Relaxed structures: amorphous Sn57Si30Ga8Zn5 oxide

A learned potential made each cell by melting and quenching, and DFT then relaxed it at 0 K.

A cell of the glass, with its volume free (Ga2O65Si10Sn20Zn2), relaxed in r2SCAN+rVV10:
99
Lattice="10.7525 0 0 0 10.7525 0 0 0 10.7525" pbc="T T T"
Sn 3.925 3.812 0.017
O 8.452 7.584 0.055
O 4.943 0.368 0.173
Si 7.575 3.384 0.481
O 8.005 1.772 0.592
O 2.459 0.215 0.925
O 8.853 4.278 0.87
Si 5.492 7.01 0.967
Sn 9.901 6.834 1.075
O 10.621 0.687 1.159
O 5.936 8.691 1.203
O 4.693 5.446 1.268
O 0.942 7.557 1.268
Sn 4.055 9.696 1.266
O 3.869 7.673 1.369
O 0.611 3.792 1.532
Sn 2.423 6.336 1.516
O 6.48 3.494 1.643
O 3.792 2.932 1.761
O 7.489 10.459 1.907
Si 1.279 0.372 2.024
Si 9.88 4.133 2.114
O 6.688 6.605 2.132
Sn 8.942 1.045 2.286
O 9.264 8.35 2.457
O 9.839 5.648 2.64
O 1.256 9.735 2.831
Sn 2.216 3.283 2.866
Sn 7.28 8.498 2.874
Sn 5.863 4.807 2.977
O 4.21 10.559 3.024
O 1.371 1.55 3.091
O 9.301 2.933 3.077
O 2.542 5.277 3.141
O 9.435 0.004 3.884
Sn 10.582 8.952 3.88
O 4.851 3.588 4.245
O 5.044 6.214 4.234
O 5.936 8.982 4.197
O 0.686 7.277 4.313
O 7.399 4.74 4.496
Si 4.835 10.141 4.459
O 7.985 7.475 4.731
O 2.274 3.469 4.841
O 10.643 4.797 4.958
O 7.903 1.985 5.342
Zn 5.962 2.412 5.265
Sn 9.035 3.691 5.281
Sn 3.674 4.962 5.313
O 5.48 0.574 5.365
Ga 6.593 6.231 5.433
O 3.66 9.575 5.44
Si 0.616 6.155 5.472
O 10.465 2.182 5.655
O 10.199 9.398 5.834
Sn 9.239 0.528 5.916
O 2.12 5.952 6.054
O 2.017 0.808 6.163
Sn 1.505 2.672 6.502
Sn 8.648 8.182 6.518
O 5.226 5.422 6.609
O 7.744 9.991 6.552
O 10.376 6.731 6.706
Si 2.959 10.368 6.675
O 3.51 3.321 6.969
O 8.642 4.147 7.176
O 7.11 6.994 7.173
Zn 6.076 0.094 7.299
O 6.08 2.871 7.25
O 2.125 9.228 7.465
O 4.066 0.202 7.79
O 9.38 1.122 7.874
O 0.927 3.951 7.899
Si 4.726 3.303 8.026
O 4.109 7.711 8.063
Sn 7.962 2.673 8.258
Sn 5.516 6.442 8.339
Ga 0.065 6.824 8.51
O 9.411 8.209 8.463
Si 2.788 8.387 8.685
O 1.333 0.482 8.926
O 6.928 1.025 8.876
O 4.658 4.677 8.996
O 1.64 7.375 9.162
O 4.521 2.337 9.364
O 6.943 9.178 9.361
Sn 3.181 0.743 9.67
Sn 10.352 0.81 9.661
O 7.13 3.73 9.749
Si 8.451 8.717 9.68
O 9.922 2.725 9.83
Sn 0.766 3.964 9.887
O 3.268 9.366 9.939
O 10.414 5.72 9.982
O 2.241 2.613 10.245
O 5.931 6.756 10.202
O 9.081 10.133 10.269
Sn 6.881 0.056 10.627
O 2.366 5.139 10.678

A cell of the glass, with its volume free (Ga4O65Si10Sn19Zn), relaxed in r2SCAN+rVV10:
99
Lattice="11.004 0 0 0 11.004 0 0 0 11.004" pbc="T T T"
O 8.448 8.574 0.533
O 2.654 4 0.619
O 4.921 6.563 0.574
O 0.023 5.855 0.825
O 2.342 1.082 0.9
Sn 9.752 1.465 0.946
Sn 3.677 2.445 1.303
Sn 4.023 8.208 1.312
O 6.005 10.002 1.25
O 8.396 3.111 1.363
O 2.279 7.112 1.384
O 8.805 10.764 1.732
Si 9.11 9.134 1.93
Ga 5.464 5.447 1.982
O 10.674 8.794 2.117
O 10.926 2.304 2.222
Sn 0.493 7.042 2.311
O 4.782 3.775 2.411
O 7.149 5.182 2.519
O 3.781 9.766 2.462
Si 5.17 10.614 2.522
O 4.896 1.23 2.566
Si 8.052 3.892 2.796
O 4.811 7.033 3.005
O 8.168 8.463 3.029
O 2.603 2.518 3.203
Si 1.013 1.969 3.336
O 9.336 4.457 3.586
O 7.338 2.695 3.717
O 0.789 0.467 3.831
Ga 5.444 2.593 3.808
O 6.016 10.338 3.851
O 0.165 6.282 4.042
O 2.842 5.935 4.232
O 0.761 3.273 4.404
Si 4.11 6.939 4.499
Si 8.369 8.327 4.629
Sn 2.66 4.048 4.702
Si 9.814 5.586 4.665
O 8.755 6.775 4.911
O 3.575 8.401 4.962
O 4.618 3.826 5.055
O 9.426 9.468 5.055
O 9.695 1.588 5.374
O 6.968 8.506 5.418
O 5.656 1.627 5.484
Ga 7.85 1.802 5.543
Sn 10.889 10.817 5.494
O 1.209 9.355 5.634
O 5.096 6.416 5.662
Sn 5.67 10.599 5.733
O 10.092 4.873 6.069
Si 2.73 9.253 6.065
O 3.484 10.777 6.073
Sn 10.851 3.067 6.212
O 1.146 1.401 6.325
O 7.472 0.169 6.397
O 7.584 3.378 6.427
O 1.752 4.233 6.54
Sn 5.705 3.427 6.875
Sn 6.268 7.332 6.964
O 5.497 9.308 7.203
Zn 8.402 9.741 7.25
O 10.228 10.467 7.387
O 3.882 2.886 7.488
Sn 2.599 1.056 7.571
O 2.852 8.704 7.591
O 8.099 7.752 7.696
O 5.864 5.212 7.872
O 10.487 2.726 8.084
Sn 2.507 4.139 8.359
O 4.188 0.419 8.585
O 6.297 2.264 8.782
O 5.392 7.585 8.842
Sn 4.293 9.283 8.848
O 1.597 10.872 8.975
O 2.125 2.341 9.109
Sn 10.817 9.935 9.182
O 0.694 4.738 9.337
Si 10.464 3.585 9.427
O 8.644 9.746 9.357
Si 5.371 1.099 9.506
O 3.265 5.618 9.453
O 10.713 7.967 9.524
Sn 8.755 7.609 9.624
O 6.067 10.605 9.634
O 8.972 4.135 9.695
Sn 5.57 5.864 9.784
O 7.491 6.307 10.238
Ga 1.345 1.199 10.427
Sn 7.425 3.171 10.429
O 8.151 1.278 10.648
O 10.888 2.577 10.637
O 3.508 8.989 10.591
O 10.829 0.044 10.874
O 5.011 1.713 10.929
O 5.87 4.241 10.902
Sn 1.789 5.571 10.966
Sn 7.512 10.364 10.972

A cell of the glass, with its volume free (Ga2O67Si11Sn20Zn2), relaxed in r2SCAN+rVV10:
102
Lattice="11.0472 0 0 0 11.0472 0 0 0 11.0472" pbc="T T T"
Si 10.962 0.714 0.244
Sn 4.538 9.871 0.163
Si 2.195 7.859 0.653
O 9.996 4.675 0.785
O 3.753 8.209 0.815
O 0.786 1.818 1.061
O 2.221 3.855 1.088
Sn 2.939 1.939 1.337
O 2.039 6.388 1.262
O 8.247 8.888 1.328
O 10.445 10.604 1.264
Sn 3.653 5.215 1.406
O 1.392 8.993 1.445
O 3.593 0.005 1.719
O 4.654 3.174 1.678
O 5.776 9.585 1.737
Sn 0.356 3.846 1.883
Si 7.021 8.731 2.325
Si 0.129 9.522 2.283
O 7.286 3.486 2.353
O 6.04 1.085 2.575
Si 5.919 2.682 2.587
O 6.586 7.232 2.721
O 10.304 8.268 2.811
O 10.262 2.662 3.021
O 2.424 2.168 3.25
O 0.608 5.227 3.334
O 4.23 5.412 3.285
Sn 4.92 10.682 3.299
O 0.725 10.325 3.586
Sn 8.731 3.621 3.732
O 7.208 9.662 3.674
O 8.714 5.561 3.865
Sn 10.388 6.614 3.947
O 4.438 8.768 3.924
Ga 1.659 0.758 4.043
Sn 5.279 6.853 4.189
O 5.665 2.882 4.263
O 8.018 1.672 4.617
O 3.242 10.898 4.713
O 1.119 7.751 4.913
Zn 4.309 4.05 5.114
O 5.689 0.403 5.251
Si 6.508 1.831 5.256
Sn 2.947 8.889 5.288
O 9.471 7.846 5.365
Sn 7.953 9.094 5.367
O 9.666 10.436 5.358
O 0.756 1.46 5.549
O 5.762 5.362 5.517
O 3.566 6.973 5.56
O 9.572 3.311 5.703
O 6.634 7.537 5.659
Sn 9.763 1.321 5.822
O 2.524 4.297 5.81
O 10.869 5.769 6.005
Sn 1.797 6.088 6.04
Sn 10.945 9.046 6.135
O 3.773 2.202 6.251
O 1.664 9.742 6.596
Sn 4.179 0.326 6.75
O 6.609 2.461 6.708
Sn 1.888 2.611 6.805
Si 6.589 6.195 6.781
O 4.161 9.36 6.934
O 7.481 10.133 6.909
O 7.91 5.152 7.009
Sn 9.926 4.542 7.294
O 9.901 0.938 7.758
O 0.584 3.581 7.85
O 1.739 7.056 7.778
O 10.306 8.673 7.934
O 2.424 0.942 7.991
O 5.57 5.392 7.991
O 6.944 7.337 8.06
Sn 6.821 3.733 8.24
O 5.463 0.099 8.311
Zn 2.887 8.624 8.41
O 8.862 3.186 8.532
Sn 6.671 9.327 8.465
Si 9.117 1.608 8.998
O 10.073 5.718 8.999
Sn 0.141 7.413 9.122
O 7.616 1.072 9.185
O 5.519 2.637 9.255
Si 6.025 1.14 9.482
Si 2.345 0.497 9.573
O 3.222 10.164 9.642
Sn 6.076 6.423 9.813
O 5.378 8.477 9.777
O 8.103 9.435 9.806
O 7.301 4.73 9.937
O 0.877 0.102 10.117
O 1.813 7.9 10.099
O 3.072 1.628 10.44
O 9.799 1.472 10.453
Ga 8.963 5.327 10.54
O 5.692 0.377 10.834
O 4.647 5.63 10.85
O 7.848 6.928 10.789
O 10.183 7.951 10.765
Si 8.639 8.386 10.894

A cell of the glass, with its volume free (Ga2O63Si10Sn19Zn2), relaxed in r2SCAN+rVV10:
96
Lattice="10.8726 0 0 0 10.8726 0 0 0 10.8726" pbc="T T T"
O 10.859 1.189 0.269
Si 0.999 5.298 0.312
O 0.71 6.957 0.461
O 4.648 4.74 0.648
O 4.282 10.807 0.567
O 1.443 9.784 0.73
Ga 10.546 10.336 0.908
Sn 9.565 7.327 0.998
Zn 9.125 1.789 1.117
Ga 8.836 4.306 1.149
Sn 2.149 8.142 1.581
O 1.249 4.74 1.762
O 9.07 0.113 1.889
O 4.627 2.127 1.884
O 6.859 8.316 2.118
O 7.251 3.783 2.168
O 3.336 6.616 2.184
O 8.955 5.825 2.251
O 9.823 3.203 2.354
Sn 5.12 3.971 2.409
Sn 4.543 0.175 2.506
O 3.792 9.107 2.493
Sn 5.098 7.591 2.611
O 9.61 8.581 2.555
O 5.902 5.835 2.843
Sn 7.892 9.79 2.951
O 1.335 2.221 3.133
O 0.956 7.397 3.103
O 6.312 0.016 3.321
O 3.369 4.096 3.449
Sn 1.968 5.59 3.455
Si 0.054 3.095 3.551
O 1.018 10.067 3.594
Sn 7.577 5.093 3.717
O 3.332 0.588 4.008
O 0.591 4.446 4.33
O 5.892 3.83 4.395
Sn 10.662 8.604 4.368
Sn 2.683 2.459 4.588
O 4.863 7.694 4.644
O 10.234 2.29 4.793
O 8.758 9.544 4.771
Si 1.909 10.578 4.903
O 2.537 6.579 5.104
O 7.642 6.52 5.177
O 7.969 1.352 5.42
O 8.427 4.054 5.385
O 2.878 9.324 5.365
Si 3.414 7.841 5.473
O 1.805 1.087 5.779
Si 9.016 2.519 5.795
O 10.537 7.125 5.779
Si 5.224 3.912 5.894
O 0.497 9.799 5.914
O 3.675 3.496 5.982
Sn 6.069 7.48 6.285
O 6.247 9.403 6.276
Sn 7.783 10.559 6.372
O 5.757 5.377 6.528
O 6.076 2.886 6.797
Sn 7.886 5.316 6.924
O 4.073 7.662 6.996
Si 10.862 6.607 7.273
O 9.28 2.565 7.387
O 9.857 5.317 7.62
O 1.502 6.302 7.726
O 7.434 7.134 7.762
Sn 0.179 9.626 7.823
O 8.99 9.752 7.753
O 6.85 0.657 7.964
O 10.355 7.761 8.361
O 2.013 9.101 8.532
O 7.628 4.252 8.629
O 0.229 0.434 8.71
Sn 6.338 2.67 8.693
Sn 2.954 7.246 8.69
O 4.558 10.329 8.816
Sn 9.666 3.706 9.031
O 4.374 5.941 9.08
O 0.602 2.974 9.249
Sn 8.39 8.333 9.182
Si 6.064 10.741 9.206
O 4.461 3.314 9.419
Si 0.835 1.475 9.764
O 6.906 9.501 9.773
O 2.424 1.166 9.988
O 6.083 1.3 10.133
Si 3.952 4.755 10.089
Sn 3.018 10.085 10.074
O 2.295 5.039 10.219
O 8.331 6.786 10.443
O 8.546 3.027 10.637
O 3.251 8.089 10.576
O 10.346 4.888 10.672
O 9.694 9.06 10.704
Zn 4.199 1.877 10.847

A cell of the glass, with its volume free (Ga4O65Si10Sn19Zn), relaxed in r2SCAN+rVV10:
99
Lattice="10.7861 0 0 0 10.7861 0 0 0 10.7861" pbc="T T T"
O 3.882 6.429 0.064
O 6.056 4.684 0.844
Sn 9.303 8.327 0.853
O 3.511 9.01 0.869
O 1.274 1.96 1.144
O 9.386 2.986 1.221
Si 4.112 7.544 1.196
Ga 2.033 3.602 1.419
O 8.458 6.697 1.446
O 5.757 7.863 1.381
O 0.892 4.993 1.489
Ga 6.771 6.205 1.642
Sn 6.211 10.151 1.6
Sn 5.59 2.724 1.696
O 3.838 3.778 1.826
Sn 0.85 0.129 1.927
O 7.075 1.272 1.925
O 4.595 0.918 1.968
O 8.015 9.471 2.112
O 10.618 9.135 2.25
O 3.644 7.126 2.695
Sn 8.61 2.231 2.816
O 9.916 0.704 2.886
Si 0.429 5.336 2.961
O 2.415 10.769 3.143
O 6.907 3.428 3.164
O 9.631 5.442 3.319
O 4.999 9.707 3.345
Si 3.972 0.298 3.371
O 6.053 5.993 3.44
O 1.164 6.696 3.472
Sn 9.313 9.721 3.835
O 0.903 4.04 3.882
Sn 4.969 7.663 4.028
O 8.891 7.849 4.285
O 9.418 2.729 4.547
O 4.442 1.358 4.55
Si 9.232 6.351 4.616
Sn 6.566 4.552 4.796
Si 0.174 3.119 5.005
O 7.641 10.374 4.958
O 1.191 1.888 5.209
O 10.667 10.003 5.214
Sn 1.645 6.818 5.33
O 6.447 7.876 5.278
O 8.122 5.513 5.455
O 3.57 7.68 5.522
O 10.486 6.218 5.682
O 6.899 2.773 5.808
Si 6.853 9.289 5.901
O 2.756 10.503 5.929
Sn 5.779 1.192 6.117
O 2.31 5.122 6.098
O 5.162 5.066 6.089
O 5.422 10.022 6.203
O 10.553 3.656 6.482
Sn 2.506 1.549 6.616
Zn 8.71 2.647 6.693
O 1.309 8.158 6.729
Ga 10.702 10.655 6.878
Sn 3.237 9.012 7.066
O 9.224 0.939 7.301
Ga 9.976 5.24 7.276
O 4.36 1.826 7.398
O 7.61 9.074 7.35
Si 5.134 5.491 7.635
Si 2.17 4.788 7.672
O 8.414 4.303 7.806
O 2.089 3.169 7.871
O 9.387 6.905 7.936
O 5.74 6.961 7.944
O 1.3 0.692 8.005
O 6.708 0.897 8.081
O 0.872 5.624 8.249
O 3.627 5.314 8.321
O 10.186 9.555 8.301
O 5.881 4.399 8.648
Sn 7.586 7.454 8.602
Sn 0.331 7.77 8.608
O 4.188 9.891 8.608
Sn 8.39 10.582 8.763
O 2.292 8.262 8.906
Si 7.483 4.425 9.131
Sn 5.066 0.972 9.263
O 10.447 2.81 9.581
Sn 1.444 2.005 9.72
O 7.639 5.881 9.799
O 3.166 0.981 10.005
O 7.816 3.12 9.987
O 8.087 8.856 9.958
Sn 2.699 9.789 10.079
O 2.437 3.76 10.333
O 8.929 0.788 10.412
Si 9.183 2.395 10.512
O 5.175 2.615 10.467
Sn 4.297 4.519 10.53
O 10.78 7.672 10.536
O 6.002 10.507 10.496
O 0.966 10.507 10.742

A cell of the glass, with its volume free (Ga2O67Si11Sn20Zn2), relaxed in r2SCAN+rVV10:
102
Lattice="11.158 0 0 0 11.158 0 0 0 11.158" pbc="T T T"
O 1.285 10.637 0.019
Sn 9.741 4.853 0.094
Si 8.928 10.227 0.052
O 8.274 0.552 0.186
O 3.947 4.365 0.198
O 4.831 1.33 0.327
Zn 5.601 3.067 0.268
O 8.398 6.419 0.297
Zn 4.747 8.372 0.309
O 8.657 3.209 0.464
O 3.962 9.946 1.043
O 9.807 9.842 1.339
Si 4.617 0.253 1.441
O 1.737 2.869 1.391
O 1.592 7.99 1.434
Sn 6.91 6.149 1.548
O 5.039 6.926 1.69
O 6.106 4.361 1.762
O 10.658 5.278 1.771
Sn 1.988 10.028 1.76
O 3.138 0.67 2.245
Sn 4.197 5.02 2.219
O 2.105 5.373 2.224
O 5.82 0.082 2.491
Si 2.763 2.231 2.524
O 4.082 3.087 2.732
Si 10.141 10.28 2.838
Sn 0.538 4.068 2.881
O 0.542 10.747 2.861
O 10.291 2.729 3.006
O 7.766 6.663 3.206
O 9.181 0.375 3.256
Sn 2.12 7.16 3.261
O 2.635 9.094 3.587
O 1.819 2.419 3.802
O 9.843 9.022 3.778
Si 9.737 1.66 4.049
O 3.747 6.147 3.959
Sn 5.909 0.497 4.388
O 0.654 6.927 4.558
O 6.181 2.37 4.774
Si 7.602 6.267 4.78
O 7.651 4.637 4.869
O 4.115 0.103 4.979
O 10.955 1.092 5.024
O 0.625 4.292 4.962
O 8.719 2.274 5.113
O 7.332 10.64 5.198
O 6.203 6.788 5.369
Sn 10.351 8.207 5.441
Si 7.41 3.176 5.484
Sn 2.795 9.919 5.519
O 8.888 6.871 5.591
Sn 1.225 2.505 5.704
Sn 4.399 6.258 5.939
O 0.782 9.565 5.856
O 4.807 4.275 6.098
O 3.952 8.374 6.066
Ga 0.931 5.786 6.162
O 1.951 0.617 6.32
O 2.624 5.84 6.697
O 9.375 9.971 6.671
Si 7.694 10.312 6.746
Sn 11.053 11.143 6.803
O 0.01 7.286 7.044
O 2.616 2.953 7.111
O 7.354 3.222 7.103
O 6.8 9.047 7.194
O 11.148 2.031 7.296
Si 4.196 3.443 7.3
O 11.046 4.801 7.508
O 4.798 1.884 7.604
O 7.412 0.347 7.769
Sn 4.963 8.807 7.836
O 3.593 10.282 7.762
O 4.883 6.781 7.947
Sn 2.905 0.946 8.128
Ga 6.653 1.932 8.17
Sn 10.073 6.368 8.421
O 8.595 7.604 8.483
Sn 10.328 3.264 8.598
O 0.885 11.011 8.577
O 4.392 4.057 8.778
O 9.253 1.813 9.309
O 9.082 4.751 9.25
O 0.928 8.587 9.525
Sn 4.254 5.816 9.639
O 5.644 8.799 9.723
O 2.515 1.827 9.796
O 2.146 5.381 9.801
Sn 7.33 7.636 9.923
Si 0.48 10.092 9.894
O 6.817 2.387 9.97
O 10.01 10.18 9.983
O 10.805 6.415 10.332
O 0.134 3.57 10.368
O 3.403 7.467 10.44
O 6.079 6.146 10.48
Si 8.297 1.996 10.611
Sn 2.148 3.534 10.638
Sn 1.467 7.125 10.709
O 7.77 9.12 11.132
